Relaxed structures: P4/mmm NbIr(101) on Pm-3n V3Si(100)

5 cells of NbIr(101) on 3 of V3Si(100), with [10-1] along [010]; the film is strained by −1.7% and −2.6% in the plane and +2.1% along its normal. The learned potential PET-MAD placed the film on the substrate, for up to three pairs of terminations. DFT then relaxed up to 6 Å on each side of the interface, with the rest of the substrate held and the rest of the film rigid, and the same atoms of each slab alone.

The interface (30 Ir, 30 Nb, 15 Si and 45 V atoms), relaxed in r2SCAN+rVV10:
120
Lattice="4.6735 0 0 0 14.0204 0 0 0 38.4" pbc="T T F"
V 4.671 2.335 6.989
V 4.671 7.009 6.989
V 4.671 11.682 6.989
Si 4.673 0.001 8.08
V 2.336 1.22 8.132
V 2.337 3.453 8.121
Si 4.673 4.674 8.08
V 2.336 5.894 8.132
V 2.337 8.127 8.121
Si 4.673 9.348 8.08
V 2.336 10.567 8.132
V 2.337 12.8 8.121
V 0.002 2.338 9.126
V 0.002 7.012 9.126
V 0.002 11.685 9.126
V 1.18 0.002 10.399
V 3.498 0.002 10.399
Si 2.338 2.34 10.426
V 1.18 4.676 10.399
V 3.498 4.676 10.399
Si 2.338 7.013 10.426
V 1.18 9.349 10.399
V 3.498 9.349 10.399
Si 2.338 11.686 10.426
V 0.002 2.337 11.563
V 0.002 7.01 11.563
V 0.002 11.684 11.563
Si 0.003 0.008 12.695
V 2.339 1.175 12.738
V 2.341 3.521 12.735
Si 0.004 4.681 12.723
V 2.341 5.842 12.748
V 2.341 8.171 12.75
Si 0.003 9.334 12.714
V 2.341 10.496 12.723
V 2.34 12.86 12.724
V 0.004 2.349 13.899
V 0.006 7.008 13.922
V 0.004 11.676 13.872
V 1.195 0.005 14.979
V 3.486 0.004 14.98
V 1.186 4.678 15.036
V 3.498 4.678 15.037
V 1.188 9.339 15.018
V 3.496 9.338 15.02
Si 2.341 2.344 15.082
Si 2.342 7.008 15.112
Si 2.341 11.679 15.053
V 0.003 11.681 16.3
V 0.002 2.329 16.369
V 0.004 7.019 16.419
Si 0.009 9.419 17.149
Si 0.005 13.984 17.067
Si 0.009 4.635 17.172
V 2.339 1.167 17.425
V 2.342 3.486 17.406
V 2.342 5.863 17.447
V 2.343 10.541 17.379
V 2.341 12.844 17.372
V 2.345 8.171 17.46
Nb 0.011 11.351 19.168
Nb 0.007 2.928 19.255
Nb 4.671 5.722 19.473
Nb 4.671 8.56 19.518
Nb 0.001 0.134 19.571
Ir 2.348 9.931 19.849
Ir 2.344 12.698 19.838
Ir 2.341 1.592 19.858
Ir 2.346 4.346 19.852
Ir 2.336 7.128 19.86
Ir 0.023 1.549 21.846
Ir 0.016 4.327 21.793
Ir 0.02 9.96 21.796
Ir 0.025 12.733 21.827
Ir 0.024 7.137 21.873
Nb 2.371 0.122 22.131
Nb 2.367 11.343 22.139
Nb 2.365 2.937 22.155
Nb 2.365 5.736 22.155
Nb 2.367 8.552 22.151
Nb 0.711 0.13 24.348
Ir 3.047 1.532 24.348
Nb 0.711 2.934 24.348
Ir 3.047 4.336 24.348
Nb 0.711 5.738 24.348
Ir 3.047 7.14 24.348
Nb 0.711 8.542 24.348
Ir 3.047 9.944 24.348
Nb 0.711 11.346 24.348
Ir 3.047 12.748 24.348
Nb 3.731 0.13 26.689
Ir 1.395 1.532 26.689
Nb 3.731 2.934 26.689
Ir 1.395 4.336 26.689
Nb 3.731 5.738 26.689
Ir 1.395 7.14 26.689
Nb 3.731 8.542 26.689
Ir 1.395 9.944 26.689
Nb 3.731 11.346 26.689
Ir 1.395 12.748 26.689
Nb 2.09 0.122 28.95
Nb 2.09 2.926 28.95
Nb 2.09 5.731 28.95
Nb 2.09 8.535 28.95
Nb 2.09 11.339 28.95
Ir 4.452 1.527 29.194
Ir 4.452 4.331 29.194
Ir 4.452 7.135 29.194
Ir 4.452 9.939 29.194
Ir 4.452 12.743 29.194
Ir 2.081 1.526 31.237
Ir 2.081 4.33 31.237
Ir 2.081 7.134 31.237
Ir 2.081 9.938 31.237
Ir 2.081 12.742 31.237
Nb 4.417 0.125 31.454
Nb 4.417 2.929 31.454
Nb 4.417 5.733 31.454
Nb 4.417 8.537 31.454
Nb 4.417 11.341 31.454

The strained slab of P4/mmm NbIr(101) alone (30 Ir and 30 Nb atoms), relaxed in r2SCAN+rVV10:
60
Lattice="4.6735 0 0 0 14.0204 0 0 0 25.6" pbc="T T F"
Nb 4.641 0.129 6.817
Nb 4.641 2.933 6.817
Nb 4.641 5.737 6.817
Nb 4.641 8.541 6.817
Nb 4.641 11.346 6.817
Ir 2.308 1.531 7.113
Ir 2.308 4.335 7.113
Ir 2.308 7.139 7.113
Ir 2.308 9.943 7.113
Ir 2.308 12.747 7.113
Ir 4.635 1.531 9.127
Ir 4.635 4.335 9.127
Ir 4.635 7.139 9.127
Ir 4.635 9.944 9.127
Ir 4.635 12.748 9.127
Nb 2.301 0.129 9.385
Nb 2.301 2.933 9.385
Nb 2.301 5.737 9.385
Nb 2.301 8.542 9.385
Nb 2.301 11.346 9.385
Nb 0.669 0.129 11.629
Ir 3.005 1.531 11.629
Nb 0.669 2.933 11.629
Ir 3.005 4.335 11.629
Nb 0.669 5.737 11.629
Ir 3.005 7.139 11.629
Nb 0.669 8.541 11.629
Ir 3.005 9.944 11.629
Nb 0.669 11.345 11.629
Ir 3.005 12.748 11.629
Nb 3.689 0.129 13.969
Ir 1.353 1.531 13.969
Nb 3.689 2.933 13.969
Ir 1.353 4.335 13.969
Nb 3.689 5.737 13.969
Ir 1.353 7.139 13.969
Nb 3.689 8.541 13.969
Ir 1.353 9.944 13.969
Nb 3.689 11.345 13.969
Ir 1.353 12.748 13.969
Nb 2.048 0.122 16.231
Nb 2.048 2.926 16.231
Nb 2.048 5.73 16.231
Nb 2.048 8.534 16.231
Nb 2.048 11.338 16.231
Ir 4.41 1.527 16.475
Ir 4.41 4.331 16.475
Ir 4.41 7.135 16.475
Ir 4.41 9.939 16.475
Ir 4.41 12.743 16.475
Ir 2.038 1.525 18.518
Ir 2.038 4.329 18.518
Ir 2.038 7.133 18.518
Ir 2.038 9.938 18.518
Ir 2.038 12.742 18.518
Nb 4.375 0.124 18.734
Nb 4.375 2.929 18.734
Nb 4.375 5.733 18.734
Nb 4.375 8.537 18.734
Nb 4.375 11.341 18.734

The interface (30 Ir, 30 Nb, 15 Si and 45 V atoms), relaxed in r2SCAN+rVV10:
120
Lattice="4.6735 0 0 0 14.0204 0 0 0 38.4" pbc="T T F"
Si 2.333 2.335 7.288
V 1.043 4.669 7.307
V 3.626 4.669 7.309
Si 2.333 7.008 7.288
V 1.043 9.342 7.307
V 3.626 9.343 7.309
Si 2.333 11.682 7.288
V 1.043 14.016 7.307
V 3.626 14.016 7.309
V 4.672 2.336 8.27
V 4.672 7.01 8.27
V 4.672 11.683 8.27
V 2.332 1.154 9.558
V 2.335 3.516 9.555
Si 4.671 4.672 9.586
V 2.332 5.828 9.558
V 2.335 8.189 9.555
Si 4.671 9.345 9.586
V 2.332 10.501 9.558
V 2.335 12.863 9.555
Si 4.671 14.019 9.586
V 0.001 2.336 10.682
V 0.001 7.009 10.682
V 0.001 11.683 10.682
V 1.168 0 11.861
V 3.505 0 11.861
Si 2.337 2.337 11.861
V 1.168 4.673 11.861
V 3.505 4.673 11.861
Si 2.337 7.01 11.861
V 1.168 9.347 11.861
V 3.505 9.347 11.861
Si 2.337 11.684 11.861
V 0.002 2.337 13.03
V 0 7.031 13.041
V 0 11.661 13.041
V 2.338 1.14 14.143
V 2.338 3.533 14.143
Si 0.001 4.7 14.195
V 2.337 5.867 14.218
V 2.336 8.168 14.222
Si 4.673 9.347 14.247
V 2.336 10.524 14.221
V 2.337 12.827 14.217
Si 0.001 13.994 14.192
V 0.009 2.336 15.268
V 0.001 7.013 15.363
V 0.001 11.681 15.362
Si 2.352 2.338 16.337
V 1.173 0.069 16.527
V 3.512 0.059 16.542
V 1.172 4.604 16.534
V 3.512 4.614 16.548
Si 2.335 6.968 16.559
Si 2.335 11.726 16.556
V 1.148 9.347 16.661
V 3.523 9.347 16.662
V 0.018 2.334 17.405
V 4.671 6.967 17.575
V 4.671 11.727 17.574
Nb 2.351 2.348 18.962
Nb 2.346 5.288 19.058
Nb 2.349 8.003 19.09
Nb 2.349 10.701 19.09
Nb 2.345 13.418 19.059
Ir 0.01 0.834 19.394
Ir 0.01 3.851 19.393
Ir 0.016 9.352 19.371
Ir 0.012 6.576 19.793
Ir 0.012 12.131 19.79
Ir 2.384 0.941 21.399
Ir 2.384 3.745 21.4
Ir 2.36 9.353 21.528
Ir 2.369 6.54 21.628
Ir 2.369 12.167 21.626
Nb 0.046 2.343 21.728
Nb 0.051 5.053 21.878
Nb 0.032 7.963 21.879
Nb 0.032 10.745 21.878
Nb 0.051 13.654 21.878
Ir 0.704 0.941 24.06
Nb 3.041 2.343 24.06
Ir 0.704 3.745 24.06
Nb 3.041 5.147 24.06
Ir 0.704 6.549 24.06
Nb 3.041 7.951 24.06
Ir 0.704 9.353 24.06
Nb 3.041 10.755 24.06
Ir 0.704 12.157 24.06
Nb 3.041 13.559 24.06
Ir 3.725 0.941 26.401
Nb 1.388 2.343 26.401
Ir 3.725 3.745 26.401
Nb 1.388 5.147 26.401
Ir 3.725 6.549 26.401
Nb 1.388 7.951 26.401
Ir 3.725 9.353 26.401
Nb 1.388 10.755 26.401
Ir 3.725 12.157 26.401
Nb 1.388 13.559 26.401
Nb 4.42 2.336 28.662
Nb 4.42 5.14 28.662
Nb 4.42 7.944 28.662
Nb 4.42 10.748 28.662
Nb 4.42 13.552 28.662
Ir 2.109 0.936 28.906
Ir 2.109 3.74 28.906
Ir 2.109 6.545 28.906
Ir 2.109 9.349 28.906
Ir 2.109 12.153 28.906
Ir 4.41 0.935 30.949
Ir 4.41 3.739 30.949
Ir 4.41 6.543 30.949
Ir 4.41 9.347 30.949
Ir 4.41 12.152 30.949
Nb 2.073 2.338 31.166
Nb 2.073 5.143 31.166
Nb 2.073 7.947 31.166
Nb 2.073 10.751 31.166
Nb 2.073 13.555 31.166
